Relaxed structures from a DFT study of gaseous TaH2Cl3; name: trichlorodihydridotantalum

They can include metastable forms and fragments. An ion may have rearranged or come apart. Learned potentials proposed many of the starting structures.

The neutral form of TaH2Cl3 (3 Cl, 2 H and 1 Ta atoms, singlet), relaxed in ωB97X-D3(BJ):
6
pbc="F F F"
Ta -0.021 -0.031 0.052
H 1.684 0.219 -0.158
H -1.181 0.549 -1.103
Cl -0.749 -1.147 1.884
Cl -0.011 2.133 0.774
Cl 0.278 -1.722 -1.449

The cation of TaH2Cl3 (3 Cl, 2 H and 1 Ta atoms, charge +1, doublet), relaxed in ωB97X-D3(BJ):
6
pbc="F F F"
Ta -0.251 -0.018 0.461
H 1.473 0.023 -0.895
H 0.941 0.053 -1.449
Cl -0.917 -1.913 -0.48
Cl -0.382 -0.12 2.657
Cl -0.864 1.976 -0.294

The anion of TaH2Cl3 (3 Cl, 2 H and 1 Ta atoms, charge -1, doublet), relaxed in ωB97X-D3(BJ):
6
pbc="F F F"
Ta 0.018 0.027 -0.006
H -0.18 -1.24 -1.229
H -0.739 -0.192 1.581
Cl 1.796 -1.344 0.855
Cl 1.251 1.956 -0.475
Cl -2.146 0.793 -0.726
